Relaxed surfaces of Ni5RhIn3Sn3 (Pmm2)

Miller indices refer to the conventional cell with roughly a = 4.4 Å, b = 5.3 Å, c = 9.2 Å. A slab's termination, or an adsorbate's site, needn't be the most stable one. Unless it was free, the lattice is the bulk crystal's, which may come from another functional.

A (100) slab (6 In, 10 Ni, 2 Rh and 6 Sn atoms), relaxed in RPBE with the first 12 atoms held:
24
Lattice="5.3279 0 0 0 9.3042 0 0 0 21.0671" pbc="T T F"
In 0 1.533 9.412
In 2.664 3.044 9.412
Sn 2.664 6.261 9.412
In 0 7.792 9.412
Ni 0 0.006 11.655
Sn 2.664 0.023 11.655
Ni 1.318 2.278 11.655
Ni 4.01 2.278 11.655
Sn 0 4.636 11.655
Rh 2.664 4.674 11.655
Ni 1.325 7.039 11.655
Ni 4.003 7.039 11.655
Sn 2.664 0.018 6.899
Sn 0 4.664 6.905
Ni 1.317 2.291 7.242
Ni 4.011 2.291 7.242
Ni 0 0.014 7.251
Rh 2.664 4.678 7.283
Ni 1.326 7.04 7.271
Ni 4.002 7.04 7.271
Sn 2.664 6.282 13.946
In 0 1.517 14.031
In 2.664 3.068 14.001
In 0 7.785 13.989

A (100) slab (6 In, 10 Ni, 2 Rh and 6 Sn atoms), relaxed in RPBE with the first 12 atoms held:
24
Lattice="5.3279 0 0 0 9.3042 0 0 0 21.0671" pbc="T T F"
Sn 2.664 0.018 5.649
Sn 0 4.664 5.655
Ni 0 0.014 6.001
Ni 1.317 2.291 5.992
Ni 4.011 2.291 5.992
Rh 2.664 4.678 6.033
Ni 1.326 7.04 6.021
Ni 4.002 7.04 6.021
In 0 1.533 8.162
In 2.664 3.044 8.162
Sn 2.664 6.261 8.162
In 0 7.792 8.162
Ni 0 0.018 10.394
Ni 1.312 2.279 10.403
Ni 4.016 2.279 10.403
Rh 2.664 4.667 10.39
Ni 1.328 7.043 10.367
Ni 4 7.043 10.367
Sn 2.664 0.02 10.539
Sn 0 4.651 10.509
Sn 2.664 6.279 12.685
In 0 7.782 12.73
In 0 1.524 12.799
In 2.664 3.074 12.764

A (100) slab (6 In, 10 Ni, 2 Rh and 6 Sn atoms), relaxed in RPBE with the first 12 atoms held:
24
Lattice="5.3279 0 0 0 9.3042 0 0 0 21.0671" pbc="T T F"
In 0 1.517 5.786
In 2.664 3.068 5.816
In 0 7.785 5.828
Sn 2.664 6.282 5.871
Ni 0 0.006 8.162
Sn 2.664 0.023 8.162
Ni 1.318 2.278 8.162
Ni 4.01 2.278 8.162
Sn 0 4.636 8.162
Rh 2.664 4.674 8.162
Ni 1.325 7.039 8.162
Ni 4.003 7.039 8.162
In 0 1.541 10.411
In 2.664 3.059 10.402
Sn 2.664 6.229 10.401
In 0 7.799 10.383
Rh 2.664 4.676 12.547
Ni 1.325 7.038 12.529
Ni 4.003 7.038 12.529
Ni 0 0.008 12.555
Ni 1.32 2.291 12.576
Ni 4.008 2.291 12.576
Sn 2.664 0.015 12.907
Sn 0 4.665 12.926

A (100) slab with H added as an adsorbate (1 H, 12 In, 20 Ni, 4 Rh and 12 Sn atoms), relaxed in RPBE with the first 24 atoms held:
49
Lattice="-10.6558 0 0 -5.3279 -9.3042 0 0 0 21.0671" pbc="T T F"
In -10.656 -7.787 5.786
In -5.328 -7.787 5.786
In -13.32 -6.236 5.816
In -7.992 -6.236 5.816
In -10.656 -1.52 5.828
In -5.328 -1.52 5.828
Sn -7.992 -3.023 5.871
Sn -2.664 -3.023 5.871
Sn -13.32 -9.281 8.162
Ni -10.656 -9.298 8.162
Sn -7.992 -9.281 8.162
Ni -5.328 -9.298 8.162
Ni -14.665 -7.026 8.162
Ni -11.974 -7.026 8.162
Ni -9.337 -7.026 8.162
Ni -6.646 -7.026 8.162
Sn -10.656 -4.669 8.162
Sn -5.328 -4.669 8.162
Rh -7.992 -4.63 8.162
Rh -2.664 -4.63 8.162
Ni -9.331 -2.265 8.162
Ni -6.653 -2.265 8.162
Ni -4.003 -2.265 8.162
Ni -1.325 -2.265 8.162
In -10.656 -7.76 10.4
In -5.328 -7.759 10.404
In -13.33 -6.252 10.399
In -7.982 -6.252 10.399
Sn -7.998 -3.074 10.387
Sn -2.658 -3.074 10.387
In -10.656 -1.489 10.383
In -5.328 -1.506 10.374
Ni -10.656 -9.297 12.541
Rh -7.993 -4.629 12.529
Rh -2.663 -4.629 12.529
Ni -9.331 -2.264 12.518
Ni -6.652 -2.274 12.516
Ni -4.004 -2.274 12.516
Ni -1.325 -2.264 12.518
Ni -5.328 -9.297 12.604
Ni -14.653 -7.007 12.625
Ni -11.977 -7.015 12.562
Ni -9.335 -7.015 12.562
Ni -6.658 -7.007 12.625
Sn -10.656 -4.642 12.887
Sn -5.328 -4.617 12.916
Sn -7.962 -0.001 12.889
Sn -2.694 -0.001 12.889
H -5.328 -7.774 13.368

A (100) slab with H added as an adsorbate (1 H, 12 In, 20 Ni, 4 Rh and 12 Sn atoms), relaxed in RPBE with the first 24 atoms held:
49
Lattice="-10.6558 0 0 -5.3279 -9.3042 0 0 0 21.0671" pbc="T T F"
In -10.656 -7.787 5.786
In -5.328 -7.787 5.786
In -13.32 -6.236 5.816
In -7.992 -6.236 5.816
In -10.656 -1.52 5.828
In -5.328 -1.52 5.828
Sn -7.992 -3.023 5.871
Sn -2.664 -3.023 5.871
Sn -13.32 -9.281 8.162
Ni -10.656 -9.298 8.162
Sn -7.992 -9.281 8.162
Ni -5.328 -9.298 8.162
Ni -14.665 -7.026 8.162
Ni -11.974 -7.026 8.162
Ni -9.337 -7.026 8.162
Ni -6.646 -7.026 8.162
Sn -10.656 -4.669 8.162
Sn -5.328 -4.669 8.162
Rh -7.992 -4.63 8.162
Rh -2.664 -4.63 8.162
Ni -9.331 -2.265 8.162
Ni -6.653 -2.265 8.162
Ni -4.003 -2.265 8.162
Ni -1.325 -2.265 8.162
In -10.671 -7.758 10.407
In -5.313 -7.758 10.407
In -7.992 -6.258 10.39
In -13.32 -6.235 10.406
Sn -7.992 -3.076 10.389
Sn -2.664 -3.076 10.391
In -10.656 -1.504 10.373
In -5.327 -1.504 10.373
Ni -10.656 -9.297 12.542
Ni -5.327 -9.298 12.542
Rh -7.992 -4.638 12.528
Ni -9.335 -2.277 12.517
Ni -6.648 -2.277 12.517
Ni -4 -2.271 12.51
Ni -1.328 -2.271 12.51
Ni -14.669 -7.04 12.624
Ni -11.97 -7.04 12.624
Ni -9.34 -7.017 12.56
Ni -6.644 -7.017 12.56
Rh -2.664 -4.625 12.597
Sn -7.992 -9.289 12.867
Sn -10.638 -4.634 12.908
Sn -5.345 -4.634 12.908
Sn -7.992 -0.028 12.896
H -13.319 -6.259 13.37

A (100) slab with H added as an adsorbate (1 H, 12 In, 20 Ni, 4 Rh and 12 Sn atoms), relaxed in RPBE with the first 24 atoms held:
49
Lattice="-10.6558 0 0 -5.3279 -9.3042 0 0 0 21.0671" pbc="T T F"
In -10.656 -7.787 5.786
In -5.328 -7.787 5.786
In -13.32 -6.236 5.816
In -7.992 -6.236 5.816
In -10.656 -1.52 5.828
In -5.328 -1.52 5.828
Sn -7.992 -3.023 5.871
Sn -2.664 -3.023 5.871
Sn -13.32 -9.281 8.162
Ni -10.656 -9.298 8.162
Sn -7.992 -9.281 8.162
Ni -5.328 -9.298 8.162
Ni -14.665 -7.026 8.162
Ni -11.974 -7.026 8.162
Ni -9.337 -7.026 8.162
Ni -6.646 -7.026 8.162
Sn -10.656 -4.669 8.162
Sn -5.328 -4.669 8.162
Rh -7.992 -4.63 8.162
Rh -2.664 -4.63 8.162
Ni -9.331 -2.265 8.162
Ni -6.653 -2.265 8.162
Ni -4.003 -2.265 8.162
Ni -1.325 -2.265 8.162
In -10.658 -7.764 10.4
In -5.326 -7.764 10.4
In -13.32 -6.237 10.398
In -7.992 -6.241 10.394
Sn -7.992 -3.06 10.389
Sn -2.664 -3.077 10.395
In -10.672 -1.511 10.384
In -5.311 -1.511 10.384
Ni -10.654 -9.288 12.546
Ni -5.329 -9.288 12.546
Rh -7.992 -4.616 12.531
Ni -9.334 -2.259 12.521
Ni -6.65 -2.259 12.521
Ni -14.66 -7.007 12.559
Ni -11.979 -7.007 12.559
Ni -9.342 -6.999 12.565
Ni -6.642 -6.999 12.565
Rh -2.664 -4.627 12.596
Ni -4.003 -2.242 12.581
Ni -1.325 -2.242 12.581
Sn -13.32 -9.286 12.875
Sn -7.992 -9.242 12.893
Sn -10.64 -4.647 12.911
Sn -5.344 -4.647 12.911
H -2.664 -3.005 13.382

A (100) slab with O2H added as an adsorbate (1 H, 12 In, 20 Ni, 2 O, 4 Rh and 12 Sn atoms), relaxed in RPBE with the first 24 atoms held:
51
Lattice="-10.6558 0 0 -5.3279 -9.3042 0 0 0 21.0671" pbc="T T F"
Sn -13.32 -9.286 5.649
Sn -7.992 -9.286 5.649
Sn -10.656 -4.64 5.655
Sn -5.328 -4.64 5.655
Ni -10.656 -9.291 6.001
Ni -5.328 -9.291 6.001
Ni -14.667 -7.013 5.992
Ni -11.973 -7.013 5.992
Ni -9.339 -7.013 5.992
Ni -6.645 -7.013 5.992
Rh -7.992 -4.627 6.033
Rh -2.664 -4.627 6.033
Ni -9.329 -2.264 6.021
Ni -6.654 -2.264 6.021
Ni -4.002 -2.264 6.021
Ni -1.326 -2.264 6.021
In -10.656 -7.771 8.162
In -5.328 -7.771 8.162
In -13.32 -6.26 8.162
In -7.992 -6.26 8.162
Sn -7.992 -3.043 8.162
Sn -2.664 -3.043 8.162
In -10.656 -1.512 8.162
In -5.328 -1.512 8.162
Ni -15.967 -9.283 10.393
Ni -10.663 -9.291 10.381
Ni -14.67 -7.023 10.446
Ni -11.989 -7.047 10.395
Ni -9.346 -7.028 10.375
Ni -6.619 -7.013 10.402
Sn -10.649 -4.645 10.447
Rh -7.99 -4.633 10.378
Rh -2.681 -4.647 10.405
Ni -9.322 -2.259 10.361
Ni -6.657 -2.264 10.364
Ni -4.009 -2.27 10.359
Ni -1.332 -2.257 10.354
Sn -8.009 -9.288 10.475
Sn -5.333 -4.658 10.521
Sn -13.321 -9.287 10.55
In -8.067 -6.207 12.74
Sn -7.98 -3.046 12.693
Sn -2.662 -2.964 12.676
In -10.637 -1.579 12.723
In -5.342 -1.513 12.724
In -5.562 -7.9 12.788
In -10.587 -7.821 12.789
In -13.009 -6.091 12.771
O -4.087 -6.734 14.077
O -14.248 -7.582 15.202
H -14.556 -7.038 15.952

A (100) slab with O2H added as an adsorbate (1 H, 12 In, 20 Ni, 2 O, 4 Rh and 12 Sn atoms), relaxed in RPBE with the first 24 atoms held:
51
Lattice="-10.6558 0 0 -5.3279 -9.3042 0 0 0 21.0671" pbc="T T F"
In -10.656 -7.787 5.786
In -5.328 -7.787 5.786
In -13.32 -6.236 5.816
In -7.992 -6.236 5.816
In -10.656 -1.52 5.828
In -5.328 -1.52 5.828
Sn -7.992 -3.023 5.871
Sn -2.664 -3.023 5.871
Sn -13.32 -9.281 8.162
Ni -10.656 -9.298 8.162
Sn -7.992 -9.281 8.162
Ni -5.328 -9.298 8.162
Ni -14.665 -7.026 8.162
Ni -11.974 -7.026 8.162
Ni -9.337 -7.026 8.162
Ni -6.646 -7.026 8.162
Sn -10.656 -4.669 8.162
Sn -5.328 -4.669 8.162
Rh -7.992 -4.63 8.162
Rh -2.664 -4.63 8.162
Ni -9.331 -2.265 8.162
Ni -6.653 -2.265 8.162
Ni -4.003 -2.265 8.162
Ni -1.325 -2.265 8.162
In -10.681 -7.751 10.416
In -5.311 -7.751 10.415
In -7.991 -6.267 10.385
In -13.327 -6.234 10.402
Sn -7.984 -3.069 10.38
Sn -2.668 -3.096 10.397
In -10.666 -1.499 10.37
In -5.312 -1.498 10.373
Rh -7.979 -4.638 12.501
Ni -9.333 -2.274 12.498
Ni -6.641 -2.281 12.497
Ni -3.979 -2.274 12.511
Ni -1.339 -2.28 12.507
Ni -10.65 -9.302 12.551
Ni -5.329 -9.299 12.551
Ni -9.34 -7.009 12.557
Ni -6.658 -7.016 12.556
Rh -13.308 -4.659 12.645
Ni -11.973 -7.032 12.669
Ni -4.032 -7.02 12.652
Sn -7.993 -9.285 12.88
Sn -10.587 -4.574 12.899
Sn -7.985 -0.085 12.89
Sn -5.383 -4.559 13.228
O -13.344 -6.369 13.78
O -5.378 -4.622 15.267
H -4.568 -5.051 15.594

A (100) slab with O2H added as an adsorbate (1 H, 12 In, 20 Ni, 2 O, 4 Rh and 12 Sn atoms), relaxed in RPBE with the first 24 atoms held:
51
Lattice="-10.6558 0 0 -5.3279 -9.3042 0 0 0 21.0671" pbc="T T F"
In -10.656 -7.787 5.786
In -5.328 -7.787 5.786
In -13.32 -6.236 5.816
In -7.992 -6.236 5.816
In -10.656 -1.52 5.828
In -5.328 -1.52 5.828
Sn -7.992 -3.023 5.871
Sn -2.664 -3.023 5.871
Sn -13.32 -9.281 8.162
Ni -10.656 -9.298 8.162
Sn -7.992 -9.281 8.162
Ni -5.328 -9.298 8.162
Ni -14.665 -7.026 8.162
Ni -11.974 -7.026 8.162
Ni -9.337 -7.026 8.162
Ni -6.646 -7.026 8.162
Sn -10.656 -4.669 8.162
Sn -5.328 -4.669 8.162
Rh -7.992 -4.63 8.162
Rh -2.664 -4.63 8.162
Ni -9.331 -2.265 8.162
Ni -6.653 -2.265 8.162
Ni -4.003 -2.265 8.162
Ni -1.325 -2.265 8.162
In -10.657 -7.741 10.397
In -13.353 -6.268 10.418
In -7.961 -6.26 10.42
Sn -7.996 -3.067 10.388
Sn -2.659 -3.067 10.376
In -10.653 -1.505 10.365
In -5.334 -1.489 10.371
In -5.322 -7.768 10.455
Ni -10.67 -9.272 12.543
Rh -7.969 -4.606 12.529
Rh -2.634 -4.602 12.505
Ni -9.336 -2.262 12.522
Ni -1.316 -2.273 12.514
Ni -6.678 -2.208 12.518
Ni -3.997 -2.234 12.502
Ni -6.689 -7.062 12.642
Ni -11.951 -6.99 12.572
Ni -9.357 -7.009 12.568
Ni -10.668 -0.059 12.555
Ni -4.006 -6.993 12.694
Sn -13.33 -9.273 12.902
Sn -10.628 -4.622 12.897
Sn -5.307 -4.534 12.865
Sn -2.693 -0.016 12.862
O -4.691 -6.177 14.395
O -6.048 -6.838 14.765
H -5.713 -7.712 15.054

A (100) slab with S added as an adsorbate (12 In, 20 Ni, 4 Rh, 1 S and 12 Sn atoms), relaxed in RPBE with the first 24 atoms held:
49
Lattice="-10.6558 0 0 -5.3279 -9.3042 0 0 0 21.0671" pbc="T T F"
In -10.656 -7.787 5.786
In -5.328 -7.787 5.786
In -13.32 -6.236 5.816
In -7.992 -6.236 5.816
In -10.656 -1.52 5.828
In -5.328 -1.52 5.828
Sn -7.992 -3.023 5.871
Sn -2.664 -3.023 5.871
Sn -13.32 -9.281 8.162
Ni -10.656 -9.298 8.162
Sn -7.992 -9.281 8.162
Ni -5.328 -9.298 8.162
Ni -14.665 -7.026 8.162
Ni -11.974 -7.026 8.162
Ni -9.337 -7.026 8.162
Ni -6.646 -7.026 8.162
Sn -10.656 -4.669 8.162
Sn -5.328 -4.669 8.162
Rh -7.992 -4.63 8.162
Rh -2.664 -4.63 8.162
Ni -9.331 -2.265 8.162
Ni -6.653 -2.265 8.162
Ni -4.003 -2.265 8.162
Ni -1.325 -2.265 8.162
In -5.328 -7.766 10.449
In -10.656 -7.747 10.398
In -13.35 -6.26 10.404
In -7.961 -6.26 10.404
Sn -8.005 -3.079 10.387
Sn -2.65 -3.079 10.387
In -10.656 -1.477 10.385
In -5.328 -1.506 10.364
Ni -10.656 -9.3 12.535
Rh -7.995 -4.624 12.536
Rh -2.661 -4.624 12.536
Ni -9.326 -2.279 12.526
Ni -6.645 -2.271 12.509
Ni -4.011 -2.271 12.509
Ni -1.33 -2.279 12.526
Ni -11.965 -7.01 12.569
Ni -9.346 -7.01 12.569
Ni -14.617 -7.004 12.686
Ni -6.694 -7.004 12.686
Ni -10.656 -0.041 12.655
Sn -7.936 -0.017 12.836
Sn -2.719 -0.017 12.836
Sn -10.656 -4.641 12.883
Sn -5.328 -4.584 12.882
S -5.328 -7.798 14.222

A (100) slab with S added as an adsorbate (12 In, 20 Ni, 4 Rh, 1 S and 12 Sn atoms), relaxed in RPBE with the first 24 atoms held:
49
Lattice="-10.6558 0 0 -5.3279 -9.3042 0 0 0 21.0671" pbc="T T F"
In -10.656 -7.787 5.786
In -5.328 -7.787 5.786
In -13.32 -6.236 5.816
In -7.992 -6.236 5.816
In -10.656 -1.52 5.828
In -5.328 -1.52 5.828
Sn -7.992 -3.023 5.871
Sn -2.664 -3.023 5.871
Sn -13.32 -9.281 8.162
Ni -10.656 -9.298 8.162
Sn -7.992 -9.281 8.162
Ni -5.328 -9.298 8.162
Ni -14.665 -7.026 8.162
Ni -11.974 -7.026 8.162
Ni -9.337 -7.026 8.162
Ni -6.646 -7.026 8.162
Sn -10.656 -4.669 8.162
Sn -5.328 -4.669 8.162
Rh -7.992 -4.63 8.162
Rh -2.664 -4.63 8.162
Ni -9.331 -2.265 8.162
Ni -6.653 -2.265 8.162
Ni -4.003 -2.265 8.162
Ni -1.325 -2.265 8.162
In -10.643 -7.77 10.398
In -5.34 -7.77 10.398
In -13.32 -6.254 10.382
In -7.992 -6.226 10.401
Sn -7.992 -3.085 10.441
Sn -2.664 -3.059 10.384
In -10.63 -1.521 10.382
In -5.354 -1.521 10.382
Rh -2.664 -4.632 12.521
Ni -3.994 -2.271 12.517
Ni -1.334 -2.271 12.517
Ni -10.646 -9.289 12.552
Ni -5.337 -9.289 12.552
Ni -14.666 -7.01 12.558
Ni -11.973 -7.01 12.558
Ni -9.324 -7.019 12.567
Ni -6.66 -7.019 12.567
Ni -9.377 -2.248 12.624
Ni -6.607 -2.248 12.624
Rh -7.992 -4.645 12.68
Sn -13.32 -9.231 12.831
Sn -7.992 -9.299 12.876
Sn -10.697 -4.692 12.89
Sn -5.287 -4.692 12.89
S -7.992 -2.855 14.222

A (100) slab with S added as an adsorbate (12 In, 20 Ni, 4 Rh, 1 S and 12 Sn atoms), relaxed in RPBE with the first 24 atoms held:
49
Lattice="-10.6558 0 0 -5.3279 -9.3042 0 0 0 21.0671" pbc="T T F"
In -10.656 -7.787 5.786
In -5.328 -7.787 5.786
In -13.32 -6.236 5.816
In -7.992 -6.236 5.816
In -10.656 -1.52 5.828
In -5.328 -1.52 5.828
Sn -7.992 -3.023 5.871
Sn -2.664 -3.023 5.871
Sn -13.32 -9.281 8.162
Ni -10.656 -9.298 8.162
Sn -7.992 -9.281 8.162
Ni -5.328 -9.298 8.162
Ni -14.665 -7.026 8.162
Ni -11.974 -7.026 8.162
Ni -9.337 -7.026 8.162
Ni -6.646 -7.026 8.162
Sn -10.656 -4.669 8.162
Sn -5.328 -4.669 8.162
Rh -7.992 -4.63 8.162
Rh -2.664 -4.63 8.162
Ni -9.331 -2.265 8.162
Ni -6.653 -2.265 8.162
Ni -4.003 -2.265 8.162
Ni -1.325 -2.265 8.162
In -10.676 -7.748 10.405
In -5.308 -7.748 10.405
In -7.992 -6.264 10.384
In -13.32 -6.229 10.445
Sn -7.992 -3.068 10.374
Sn -2.664 -3.075 10.385
In -10.665 -1.498 10.368
In -5.319 -1.498 10.368
Rh -7.992 -4.627 12.516
Ni -9.332 -2.271 12.507
Ni -6.652 -2.271 12.507
Ni -3.996 -2.262 12.513
Ni -1.332 -2.262 12.513
Ni -5.316 0 12.544
Ni -0.011 0 12.544
Ni -9.322 -7.009 12.561
Ni -6.661 -7.009 12.561
Ni -11.922 -7.042 12.668
Ni -4.061 -7.042 12.668
Rh -2.664 -4.607 12.664
Sn -7.992 -0.044 12.824
Sn -7.992 -9.281 12.863
Sn -10.613 -4.594 12.876
Sn -5.371 -4.594 12.876
S -13.32 -6.366 14.219
